Relaxed surfaces of Si8P2Zn2Hg (P-3m1)

Miller indices refer to the conventional cell with roughly a = 3.9 Å, c = 21.1 Å. A slab's termination, or an adsorbate's site, needn't be the most stable one. Unless it was free, the lattice is the bulk crystal's, which may come from another functional.

A (10-11) slab (8 Hg, 16 P, 64 Si and 16 Zn atoms), relaxed in r2SCAN+rVV10 with the first 38 atoms held:
104
Lattice="7.7967 0 0 1.9492 21.0847 0 0 0 27.47" pbc="T T F"
Si 1.949 4.104 11.77
Si 5.847 4.104 11.77
Si 1.949 18.841 11.88
Si 5.847 18.841 11.88
P 3.898 12.577 12.004
P 7.797 12.577 12.004
P 1.949 6.345 12.133
P 5.847 6.345 12.133
Si 3.898 0.081 12.257
Si 7.797 0.081 12.257
Si 3.898 14.818 12.368
Si 7.797 14.818 12.368
Zn 3.898 6.46 13.292
Zn 7.797 6.46 13.292
Si 1.949 0.655 13.49
Si 5.847 0.655 13.49
Si 1.949 15.402 13.602
Si 5.847 15.402 13.602
Hg 3.898 9.191 13.735
Hg 7.797 9.191 13.735
Si 1.949 2.98 13.868
Si 5.847 2.98 13.868
Si 1.949 17.727 13.979
Si 5.847 17.727 13.979
Zn 3.898 11.922 14.178
Zn 7.797 11.922 14.178
Si 3.898 3.564 15.102
Si 7.797 3.564 15.102
Si 3.898 18.301 15.213
Si 7.797 18.301 15.213
P 1.949 12.037 15.337
P 5.847 12.037 15.337
P 3.898 5.805 15.466
P 7.797 5.805 15.466
Si 3.898 20.625 15.59
Si 7.797 20.625 15.59
Si 1.949 14.277 15.7
Si 5.847 14.277 15.7
Si 1.931 18.004 7.518
Si 5.847 2.92 7.716
Si 1.95 2.952 7.861
Hg 7.801 9.341 8.145
Zn 7.807 12.038 8.169
Zn 3.894 13.212 8.168
Si 5.856 18.175 8.194
Si 7.777 4.23 8.311
Si 3.922 4.162 8.369
P 3.903 6.391 8.374
P 6.023 13.539 8.502
P 1.772 13.553 8.507
Si 3.788 19.285 8.473
Si 7.903 19.316 8.481
P 7.798 6.536 8.663
Si 1.934 0.703 8.925
Si 5.861 0.722 8.913
Si 1.9 15.89 9.005
Si 5.889 15.836 9.106
Zn 2.06 6.557 9.776
Zn 5.742 6.569 9.779
Si 3.9 1.087 10.195
Si 7.794 1.136 10.21
Si 3.871 16.026 10.32
Si 7.821 16.096 10.388
Si 3.894 3.39 10.601
Si 7.801 3.462 10.567
Zn 1.947 12.677 10.745
Si 3.912 18.347 10.671
Si 7.786 18.4 10.686
Hg 2.022 9.586 10.813
Hg 5.774 9.585 10.805
Zn 5.849 12.662 10.751
Zn 1.951 5.705 16.725
Zn 5.846 5.72 16.719
Hg 1.877 8.796 16.657
Hg 5.921 8.797 16.665
Si 7.783 0.035 16.799
Si 5.858 21.067 16.784
Si 3.894 14.92 16.903
Si 7.801 14.992 16.869
Si 3.874 2.286 17.082
Si 7.824 2.356 17.15
Si 3.901 17.246 17.26
Si 7.795 17.295 17.275
Zn 1.839 11.825 17.694
Zn 5.953 11.813 17.691
Si 5.806 2.546 18.364
Si 1.999 2.492 18.465
Si 1.964 17.679 18.545
Si 5.834 17.66 18.557
P 3.897 11.846 18.807
P 2.127 4.829 18.963
P 5.672 4.843 18.968
Si 2.059 20.182 18.997
Si 5.741 20.151 18.989
P 7.792 11.991 19.096
Si 7.773 14.22 19.101
Si 3.918 14.152 19.159
Si 5.839 0.206 19.276
Zn 7.801 5.17 19.302
Zn 3.888 6.343 19.301
Hg 3.894 9.041 19.325
Si 1.948 15.43 19.609
Si 5.848 15.462 19.754
Si 1.967 0.378 19.952

A (11-23) slab (6 Hg, 12 P, 48 Si and 12 Zn atoms), relaxed in r2SCAN+rVV10 with the first 28 atoms held:
78
Lattice="6.7521 0 0 3.3761 21.6186 0 0 0 25.1752" pbc="T T F"
Hg 3.376 9.491 10.599
Si 2.251 3.082 10.823
Si 4.501 3.827 11.032
Si 4.501 18.167 11.012
Si 6.752 18.903 11.219
Zn 3.376 12.155 11.348
P 5.627 12.442 11.428
P 4.501 6.013 11.647
Zn 6.752 6.3 11.727
Si 6.752 21.171 11.856
Si 5.627 14.628 12.042
Si 5.627 0.288 12.063
Si 7.877 15.373 12.252
Hg 6.752 8.964 12.476
Si 5.627 2.555 12.7
Si 1.125 3.3 12.909
Si 7.877 17.64 12.889
Si 3.376 18.376 13.095
Zn 6.752 11.628 13.224
P 2.251 11.915 13.305
P 1.125 5.486 13.523
Zn 3.376 5.773 13.604
Si 3.376 20.643 13.732
Si 2.251 14.101 13.919
Si 5.627 21.379 13.939
Si 4.501 14.846 14.128
Hg 3.376 8.437 14.352
Si 2.251 2.027 14.576
Si 2.318 2.982 7.104
P 5.666 14.082 7.29
P 4.083 6.595 7.387
Si 4.817 18.316 7.619
Si 4.075 4.399 7.677
Si 6.389 19.95 7.95
Si 3.194 0.771 8.09
Zn 3.662 13.565 8.061
Zn 6.118 6.823 8.303
Si 5.735 16.079 8.397
Si 8.039 16.51 8.375
Si 5.392 1.17 8.695
Si 5.699 3.416 8.996
Si 1.21 4.069 9.021
Si 7.962 18.71 9.174
Hg 6.395 9.67 9.334
Zn 6.513 13.073 9.263
Si 3.469 19.335 9.284
P 1.106 6.283 9.619
P 2.103 13.029 9.574
Zn 3.405 6.689 9.677
Si 3.467 21.565 9.997
Si 8.974 15.255 10.155
Si 2.266 0.829 10.263
Si 4.504 15.923 10.411
Si 4.49 17.1 14.688
Si 4.535 2.672 14.808
Si 6.666 17.977 14.957
Zn 3.334 11.221 15.271
P 5.636 11.634 15.329
P 4.645 4.897 15.376
Hg 6.485 8.142 15.58
Zn 6.985 4.877 15.688
Si 6.659 20.21 15.666
Si 8.92 20.841 15.778
Si 5.54 13.852 15.927
Si 7.807 14.502 15.958
Si 8.112 16.749 16.262
Si 5.471 1.419 16.589
Si 1.024 1.849 16.579
Zn 7.368 11.154 16.668
Zn 3.054 4.506 16.913
Si 3.558 17.155 16.859
Si 3.744 19.597 16.993
Hg 2.428 7.376 17.163
Si 2.679 13.514 17.275
Si 5.318 21.227 17.34
P 2.66 11.309 17.564
P 1.069 3.862 17.668
Si 4.433 14.938 17.843

A (21-32) slab (9 Hg, 18 P, 72 Si and 18 Zn atoms), relaxed in r2SCAN+rVV10 with the first 44 atoms held:
117
Lattice="10.314 0 0 -2.9469 20.9686 0 0 0 25.5905" pbc="T T F"
Si 8.104 3.592 10.743
Zn 5.894 6.962 10.728
Si 1.473 15.107 10.87
Si -0.737 19.023 10.921
Hg 5.894 9.708 11.065
Si 2.21 0.392 11.208
Si 0 4.308 11.26
Zn 5.894 12.454 11.401
Si 3.684 15.824 11.386
P 0 6.562 11.536
Si 4.42 1.099 11.723
Si 3.684 18.161 11.673
P 8.104 12.699 11.86
Si 4.42 3.436 12.01
Zn 2.21 6.806 11.994
Si 8.104 14.952 12.136
Si 5.894 18.868 12.188
Hg 2.21 9.552 12.331
Si 8.841 0.237 12.474
Si 6.63 4.153 12.526
Zn 2.21 12.299 12.668
Si 0 15.669 12.653
P 6.63 6.406 12.802
Si 0 18.006 12.939
Si 0.737 0.944 12.99
P 4.42 12.543 13.126
Si 0.737 3.281 13.276
Zn 8.841 6.651 13.261
Si 4.42 14.797 13.403
Si 2.21 18.713 13.454
Hg 8.841 9.397 13.598
Si 5.157 0.082 13.741
Si 2.947 3.998 13.793
Zn -1.473 12.143 13.934
Si 6.63 15.513 13.919
P 2.947 6.251 14.069
Si 6.63 17.851 14.206
Si 7.367 0.788 14.256
P 0.737 12.388 14.393
Si 7.367 3.126 14.543
Zn 5.157 6.496 14.527
Si 0.737 14.641 14.669
Si -1.473 18.557 14.721
Hg 5.157 9.242 14.864
Si 2.298 15.22 7.281
P 0.278 6.73 7.451
Si 3.106 0.012 7.804
P -1.077 13.296 7.797
Si 4.245 18.742 7.797
Si 5.209 3.833 8.01
Si -0.27 4.728 8.143
Si 3.97 16.467 8.141
Hg 7.21 9.796 8.199
Zn 7.145 12.554 8.29
Si 9.509 0.772 8.527
Si 4.701 1.567 8.468
Zn 2.227 6.864 8.527
Si 7.549 4.682 8.728
Zn 2.87 13.368 8.656
Si -1.221 15.288 8.656
Si 0.855 16.388 8.739
P 7.149 6.929 8.786
Si 6.128 19.512 8.888
Si 0.725 18.812 9.109
Si 1.446 1.178 9.154
Hg 2.64 9.888 9.153
P 5.131 12.962 9.249
Si 1.428 3.549 9.423
Zn -0.979 7.105 9.482
Si 5.239 15.2 9.62
Si 2.954 19.225 9.716
Si 3.729 4.323 9.868
Si 6.015 0.546 10.061
Zn -0.705 12.679 10.088
Si 7.399 15.965 10.132
P 3.657 6.585 10.223
Hg -0.552 9.807 10.249
Si 8.204 1.263 10.443
Si 7.404 18.293 10.412
P 1.547 12.867 10.52
Si -1.444 20.88 14.962
Si 9.585 3.729 15.086
Si 2.936 15.346 15.221
Zn 5.032 12.091 15.335
P -0.754 5.994 15.388
Si 3.7 0.578 15.548
Si 2.89 17.66 15.451
Hg 1.358 9.259 15.552
P 7.365 12.247 15.739
Zn 1.466 6.399 15.838
Si 3.662 2.922 15.877
Si 7.392 14.59 15.935
Si 5.048 18.349 15.887
Si 5.232 20.61 16.135
Si 6.029 3.572 16.45
Si -0.65 15.25 16.504
Zn 7.859 6.802 16.633
Hg 7.866 9.448 16.604
P 5.807 5.859 16.708
Zn 1.522 12.639 16.656
Si 0.052 0.06 16.78
Si -0.762 17.697 16.802
Si 4.203 14.347 16.941
Si 1.373 18.723 16.856
Si 9.957 2.422 17.139
Si 1.77 3.554 17.305
P 3.744 12.256 17.292
Si 6.631 0.701 17.457
Si 6.426 17.406 17.451
Zn -1.649 12.754 17.564
Zn 3.81 5.888 17.669
Si 1.455 20.865 17.757
Si 6.201 15.105 17.931
Si 7.561 2.691 18.123
P 1.662 5.588 18.12
Si -2.34 18.961 18.137
P 0.159 13.919 18.163

A (21-31) slab (9 Hg, 18 P, 72 Si and 18 Zn atoms), relaxed in r2SCAN+rVV10:
117
Lattice="10.314 0 0 3.6836 20.8518 0 0 0 25.8312" pbc="T T F"
P 10.638 6.683 6.812
Si 3.115 0.167 7.707
Si 10.023 4.782 7.714
Si 5.206 4.004 7.756
Zn 2.199 6.779 7.999
Si 10.084 16.35 7.97
P 7.179 7.071 8.078
P 5.68 13.435 8.061
Si 13.233 19.157 8.134
Si 4.652 1.798 8.335
Si 7.589 4.878 8.39
Si 11.034 18.361 8.549
Zn 3.588 12.855 8.644
Zn 9.363 7.176 8.814
Si 5.602 15.496 8.826
Si 9.643 0.452 8.99
Si 1.501 1.372 9.039
Si 7.732 16.665 8.964
Si 1.365 3.756 9.149
Hg 3.524 10.123 9.18
Si 7.348 19.054 9.19
Hg 9.479 9.829 9.44
Si 3.673 4.585 9.533
P 11.904 13.315 9.565
P 3.624 6.904 9.726
Zn 9.854 12.417 9.718
Si 11.657 15.608 9.679
Si 9.524 19.496 9.866
Si 5.98 0.925 9.996
Zn 5.946 7.187 9.99
Si 3.701 16.261 10.143
Si 8.153 1.658 10.324
Zn 5.973 12.906 10.365
Si 3.679 18.624 10.363
Si 8.166 3.988 10.496
Hg 6.397 10.047 10.598
Si 10.382 4.614 11.004
P 10.296 6.897 10.955
P 8.165 13.265 10.951
Si 5.863 19.319 10.964
Si 8.185 15.542 11.069
Si 2.194 0.784 11.2
Zn 2.197 7.179 11.527
Si 4.385 1.543 11.648
Si 10.414 16.139 11.632
Si 4.337 3.879 11.733
Zn 12.519 12.784 11.769
Si 10.364 18.478 11.811
Hg 1.782 9.964 11.939
Si 6.567 4.617 12.136
P 4.471 13.002 12.126
P 6.561 6.895 12.231
Si 4.392 15.276 12.241
Si 12.569 19.223 12.154
Si 8.882 0.716 12.364
Zn 8.814 7.047 12.708
Si 6.588 16.033 12.73
Si 0.743 1.48 12.886
Hg 8.841 9.918 12.916
Si 6.624 18.357 12.945
Si 0.779 3.804 13.101
Zn 8.867 12.789 13.123
Si 8.799 19.12 13.467
Si 2.975 4.561 13.59
P 11.12 12.942 13.601
Si 5.112 0.613 13.677
P 2.896 6.835 13.705
Si 11.114 15.219 13.695
Hg 5.586 9.873 13.892
Si 7.317 1.358 14.02
Zn 5.162 7.053 14.063
Si 3.03 15.957 14.098
Si 7.267 3.697 14.199
Si 13.296 18.294 14.183
Zn 5.17 12.657 14.304
Si 5.174 19.053 14.632
Si 9.496 4.295 14.762
Si 7.299 15.222 14.827
Si 1.504 0.518 14.867
P 9.516 6.572 14.88
P 7.385 12.939 14.877
Hg 11.284 9.789 15.233
Si 9.515 15.849 15.335
Si 3.689 1.212 15.468
Zn 1.395 6.931 15.466
Si 9.528 18.179 15.507
Si 3.666 3.575 15.689
Zn 11.735 12.65 15.841
Si 11.701 18.911 15.835
Si 8.157 0.341 15.965
Zn 7.827 7.419 16.113
P 3.744 12.933 16.105
Si 6.024 4.228 16.153
P 5.777 6.521 16.266
Si 3.694 15.252 16.298
Hg 8.202 10.007 16.391
Si 10.333 0.783 16.641
Hg 3.843 9.714 16.651
Si 6.002 16.081 16.682
Si 5.866 18.465 16.792
Si 8.038 19.384 16.841
Si 9.949 3.171 16.867
Si 1.766 4.341 17.005
Zn 8.318 12.66 17.017
Zn 3.779 6.982 17.187
Si 6.648 1.476 17.282
Si 10.093 14.958 17.442
Si 13.029 18.039 17.496
Si 4.448 0.679 17.697
P 1.687 6.401 17.77
P 10.502 12.766 17.753
Zn 5.168 13.058 17.832
Si 7.597 3.487 17.862
Si 7.658 15.055 18.118
Si 12.475 15.832 18.075
Si 4.252 19.67 18.124
P 7.043 13.153 19.019
